Relaxed structures: Ag2Ga2STe3

One point defect at a time was put into Ag2Ga2STe3: Ga vacancy; Ag vacancy; S-on-Te antisite (site 1 of 2). The perfect cell has 32 atoms. Its lattice was held, and the atoms relaxed.

Ag2Ga2STe3 (C2), relaxed in r2SCAN:
{"group": "C2", "cell": {"a": 13.032, "b": 6.287, "c": 6.143, "beta": 116.57}, "sites": [["Ag", "4c", 0.1119, 0.998, 0.8328], ["Ga", "4c", 0.1197, 0.4627, 0.3851], ["S", "2b", 0, 0.2677, 0.5], ["Te", "2a", 0, 0.7002, 0], ["Te", "4c", 0.2483, 0.219, 0.262]]}

Ag2Ga2STe3 (C2), relaxed in r2SCAN+D3(BJ)-ATM:
{"group": "C2", "cell": {"a": 12.969, "b": 6.263, "c": 6.11, "beta": 116.62}, "sites": [["Ag", "4c", 0.1111, 0.997, 0.8289], ["Ga", "4c", 0.12, 0.4633, 0.3848], ["S", "2b", 0, 0.2688, 0.5], ["Te", "2a", 0, 0.7019, 0], ["Te", "4c", 0.2475, 0.2179, 0.2601]]}

A neutral Ga vacancy in Ag2Ga2STe3 (C2), 32-atom cell, relaxed in r2SCAN:
31
Lattice="-2.7483 6.2872 5.4942 -2.7483 -6.2872 5.4942 13.0324 0 0.0006" pbc="T T T"
Ag 11.109 -0.06 0.893
Te 8.939 -1.619 1.498
Te 2.537 1.372 1.494
S 5.111 -1.445 2.735
S 11.66 1.691 2.733
Ga 9.766 -3.338 3.267
Ga 3.294 -0.346 3.409
Ga 9.737 2.879 3.398
Te 7.755 1.247 3.784
Te 1.17 -1.763 4.099
Te 1.286 4.557 4.078
Ag 5.504 -3.108 4.518
Ag -0.918 0.01 4.595
Ag 5.886 3.074 4.729
Te 10.225 -1.894 5.479
Te 3.754 1.277 5.499
Te -2.709 4.411 5.497
Te 3.902 -5.071 5.61
Ag 8.323 0.105 6.239
Ag 1.948 -3.243 6.338
Ag 1.842 3.163 6.476
Te 6.289 -1.745 6.909
Te -0.221 1.352 6.953
Ga -2.235 -3.351 7.621
Ga 4.255 -0.235 7.629
Ga -2.25 2.886 7.631
S 8.894 1.638 8.209
S 2.421 -1.524 8.272
Ga 0.621 -0.19 8.964
Te 4.988 1.421 9.55
Ag -3.552 0.032 10.106

A neutral Ga vacancy in Ag2Ga2STe3 (C2), 32-atom cell, relaxed in PBEsol:
31
Lattice="-2.7118 6.1729 5.4175 -2.7118 -6.1729 5.4175 13.0312 0 0.0868" pbc="T T T"
Ag 11.084 -0.065 0.947
Te 8.882 -1.53 1.529
Te 2.571 1.35 1.453
S 5.189 -1.421 2.732
S 11.673 1.595 2.776
Ga 9.771 -3.254 3.277
Ga 3.341 -0.338 3.385
Ga 9.745 2.801 3.423
Te 7.743 1.179 3.78
Te 1.212 -1.733 4.092
Te 1.286 4.475 4.076
Ag 5.533 -3.055 4.51
Ag -0.851 0.01 4.55
Ag 5.902 3.023 4.71
Te -2.69 4.369 5.408
Te 10.266 -1.813 5.484
Te 3.796 1.301 5.471
Te 3.959 -4.982 5.64
Ag 8.361 0.101 6.22
Ag 2.003 -3.176 6.299
Ag 1.884 3.118 6.428
Te 6.352 -1.719 6.84
Te -0.141 1.325 6.865
Ga -2.187 -3.301 7.526
Ga -2.194 2.832 7.528
Ga 4.314 -0.235 7.582
S 2.486 -1.552 8.212
S 8.933 1.578 8.162
Ga 0.686 -0.192 8.901
Te 5.025 1.411 9.513
Ag -3.501 0.038 9.956

A neutral Ga vacancy in Ag2Ga2STe3 (C2), 32-atom cell, relaxed in r2SCAN+D3(BJ)-ATM:
31
Lattice="-2.7365 6.2627 5.463 -2.7365 -6.2627 5.463 12.9692 0 -0.003" pbc="T T T"
Ag 11.039 -0.077 0.897
Te 8.852 -1.599 1.496
Te 2.524 1.368 1.473
S 5.124 -1.391 2.712
S 11.605 1.676 2.71
Ga 9.707 -3.319 3.244
Ga 3.286 -0.333 3.386
Ga 9.684 2.854 3.367
Te 7.708 1.218 3.737
Te 1.175 -1.756 4.075
Te 1.276 4.534 4.069
Ag 5.472 -3.092 4.462
Ag -0.906 0.01 4.569
Ag 5.858 3.058 4.693
Te 10.177 -1.88 5.445
Te 3.735 1.285 5.473
Te -2.709 4.39 5.459
Te 3.9 -5.054 5.593
Ag 8.279 0.102 6.196
Ag 1.945 -3.236 6.302
Ag 1.842 3.161 6.471
Te 6.254 -1.745 6.856
Te -0.212 1.346 6.92
Ga -2.224 -3.338 7.581
Ga 4.235 -0.235 7.586
Ga -2.238 2.873 7.584
S 2.41 -1.527 8.227
S 8.84 1.635 8.15
Ga 0.614 -0.197 8.925
Te 4.959 1.412 9.504
Ag -3.552 0.027 10.036

A neutral Ag vacancy in Ag2Ga2STe3 (C2), 32-atom cell, relaxed in r2SCAN:
31
Lattice="-2.7483 6.2872 5.4942 -2.7483 -6.2872 5.4942 13.0324 0 0.0006" pbc="T T T"
Ag 11.14 0.012 0.967
Te 2.528 1.408 1.461
Ga 7.002 -0.244 2.117
S 5.121 -1.503 2.734
S -1.349 1.647 2.825
Ga 9.836 -3.37 3.438
Ga 3.23 -0.284 3.376
Ga 9.843 2.899 3.367
Te 1.073 -1.61 4.031
Te 7.768 1.395 4.046
Te 1.258 4.505 4.065
Ag 5.675 -3.155 4.611
Ag 5.671 3.146 4.593
Te 3.732 -5.011 5.493
Te -2.544 -1.844 5.482
Te 3.757 1.262 5.491
Te -2.748 4.398 5.517
Ag 1.798 -3.064 6.278
Ag 8.489 -0.07 6.341
Ag 1.733 3.045 6.434
Te -0.33 1.245 6.821
Te 6.328 -1.741 6.936
Te 6.298 4.518 6.954
Ga -2.32 -3.384 7.597
Ga 4.285 -0.225 7.62
Ga -2.184 2.891 7.666
S 2.398 -1.464 8.23
S -4.111 1.653 8.227
Ga 0.504 -0.207 8.838
Te 5.031 1.391 9.577
Ag -3.57 -0.008 10.108

A neutral Ag vacancy in Ag2Ga2STe3 (C2), 32-atom cell, relaxed in PBEsol:
31
Lattice="-2.7118 6.1729 5.4175 -2.7118 -6.1729 5.4175 13.0312 0 0.0868" pbc="T T T"
Ag 11.137 0.028 1.04
Te 2.564 1.394 1.439
Ga 6.999 -0.25 2.139
S 5.123 -1.539 2.736
S -1.32 1.572 2.808
Ga 3.238 -0.294 3.367
Ga 9.864 2.845 3.395
Ga 9.866 -3.311 3.469
Te 1.04 -1.546 4.031
Te 7.777 1.368 4.08
Te 1.264 4.422 4.062
Ag 5.713 -3.095 4.607
Ag 5.717 3.097 4.587
Te -2.466 -1.762 5.398
Te -2.718 4.361 5.448
Te 3.76 -4.875 5.457
Te 3.797 1.279 5.452
Ag 1.839 -2.99 6.208
Ag 8.541 -0.075 6.315
Ag 1.771 2.974 6.367
Te -0.28 1.203 6.7
Te 6.401 -1.701 6.874
Te 6.361 4.442 6.896
Ga -2.272 -3.321 7.495
Ga 4.334 -0.221 7.565
Ga -2.132 2.836 7.577
S -4.051 1.566 8.107
S 2.451 -1.485 8.156
Ga 0.561 -0.204 8.742
Te 5.081 1.368 9.543
Ag -3.499 -0.003 9.989

A neutral Ag vacancy in Ag2Ga2STe3 (C2), 32-atom cell, relaxed in r2SCAN+D3(BJ)-ATM:
31
Lattice="-2.7365 6.2627 5.463 -2.7365 -6.2627 5.463 12.9692 0 -0.003" pbc="T T T"
Ag 11.088 0.014 0.977
Te 2.52 1.405 1.446
Ga 6.965 -0.242 2.1
S 5.091 -1.498 2.714
S -1.332 1.629 2.835
Ga 9.797 2.882 3.348
Ga 9.785 -3.354 3.417
Ga 3.208 -0.282 3.356
Te 1.049 -1.589 4.008
Te 7.726 1.388 4.025
Te 1.254 4.485 4.048
Ag 5.644 -3.146 4.572
Ag 5.638 3.134 4.556
Te 3.708 -4.984 5.455
Te -2.523 -1.83 5.452
Te 3.739 1.262 5.46
Te -2.74 4.388 5.485
Ag 1.79 -3.044 6.237
Ag 8.45 -0.073 6.306
Ag 1.72 3.024 6.406
Te -0.341 1.231 6.762
Te 6.302 -1.741 6.888
Te 6.263 4.499 6.907
Ga -2.308 -3.373 7.556
Ga 4.272 -0.225 7.576
Ga -2.174 2.882 7.621
S 2.386 -1.457 8.178
S -4.095 1.647 8.178
Ga 0.497 -0.204 8.779
Te 5.007 1.383 9.53
Ag -3.555 -0.01 10.043

A neutral S-on-Te antisite (site 1 of 2) in Ag2Ga2STe3 (C2), 32-atom cell, relaxed in r2SCAN:
32
Lattice="-2.7483 6.2872 5.4942 -2.7483 -6.2872 5.4942 13.0324 0 0.0006" pbc="T T T"
Ag 11.15 0.041 0.912
Te 2.58 1.414 1.437
Ga 6.976 -0.202 1.936
S 5.167 -1.451 2.743
S -1.306 1.694 2.78
Ga 9.807 2.914 3.35
Ga 9.728 -3.331 3.37
Ga 3.29 -0.232 3.361
Te 7.755 1.376 3.916
Te 1.292 -1.777 4.091
Te 1.241 4.558 4.113
Ag 5.698 3.113 4.553
Ag 5.455 -3.302 4.672
Ag -0.766 0.017 4.667
S 3.768 -5.241 5.495
Te -2.748 -1.85 5.494
Te 3.768 1.261 5.495
Te -2.748 4.394 5.494
Ag 2.081 -3.302 6.317
Ag 8.302 0.017 6.322
Ag 1.838 3.113 6.436
Te 6.244 -1.777 6.899
Te 6.295 4.558 6.876
Te -0.219 1.376 7.073
Ga -2.192 -3.331 7.619
Ga 4.246 -0.232 7.628
Ga -2.272 2.914 7.639
S 2.369 -1.451 8.246
S 8.842 1.694 8.209
Ga 0.56 -0.202 9.053
Te 4.956 1.414 9.552
Ag -3.614 0.041 10.077

A neutral S-on-Te antisite (site 1 of 2) in Ag2Ga2STe3 (C2), 32-atom cell, relaxed in PBEsol:
32
Lattice="-2.7118 6.1729 5.4175 -2.7118 -6.1729 5.4175 13.0312 0 0.0868" pbc="T T T"
Ag 11.154 0.051 0.973
Te 2.61 1.392 1.409
Ga 6.99 -0.196 1.972
S -1.286 1.613 2.747
S 5.184 -1.476 2.766
Ga 3.303 -0.236 3.348
Ga 9.747 -3.276 3.395
Ga 9.829 2.857 3.38
Te 7.761 1.356 3.967
Te 1.298 -1.75 4.089
Te 1.247 4.484 4.108
Ag 5.722 3.07 4.542
Ag -0.738 0.012 4.61
Ag 5.476 -3.247 4.66
Te -2.712 -1.781 5.417
Te -2.712 4.36 5.417
S 3.804 -5.09 5.461
Te 3.804 1.279 5.461
Ag 2.131 -3.247 6.262
Ag 8.345 0.012 6.312
Ag 1.886 3.07 6.38
Te 6.31 -1.75 6.833
Te 6.361 4.484 6.814
Te -0.154 1.356 6.955
Ga -2.139 -3.276 7.527
Ga -2.221 2.857 7.542
Ga 4.305 -0.236 7.573
S 2.424 -1.476 8.156
S 8.894 1.613 8.175
Ga 0.617 -0.196 8.95
Te 4.998 1.392 9.513
Ag -3.546 0.051 9.949

A neutral S-on-Te antisite (site 1 of 2) in Ag2Ga2STe3 (C2), 32-atom cell, relaxed in r2SCAN+D3(BJ)-ATM:
32
Lattice="-2.7365 6.2627 5.463 -2.7365 -6.2627 5.463 12.9692 0 -0.003" pbc="T T T"
Ag 11.097 0.04 0.912
Te 2.573 1.412 1.419
Ga 6.946 -0.203 1.925
S 5.143 -1.444 2.733
S -1.297 1.689 2.765
Ga 9.673 -3.316 3.349
Ga 3.268 -0.228 3.34
Ga 9.76 2.905 3.326
Te 7.72 1.367 3.896
Te 1.287 -1.775 4.075
Te 1.234 4.536 4.098
Ag 5.666 3.098 4.508
Ag 5.403 -3.295 4.634
Ag -0.763 0.015 4.63
S 3.748 -5.218 5.462
Te -2.737 -1.836 5.463
Te 3.748 1.264 5.462
Te -2.737 4.384 5.463
Ag 2.093 -3.295 6.289
Ag 8.26 0.015 6.293
Ag 1.83 3.098 6.415
Te 6.209 -1.775 6.848
Te 6.263 4.536 6.825
Te -0.224 1.367 7.027
Ga -2.177 -3.316 7.574
Ga 4.228 -0.228 7.583
Ga -2.263 2.905 7.597
S 2.353 -1.444 8.19
S 8.793 1.689 8.158
Ga 0.55 -0.203 8.998
Te 4.923 1.412 9.504
Ag -3.601 0.04 10.011
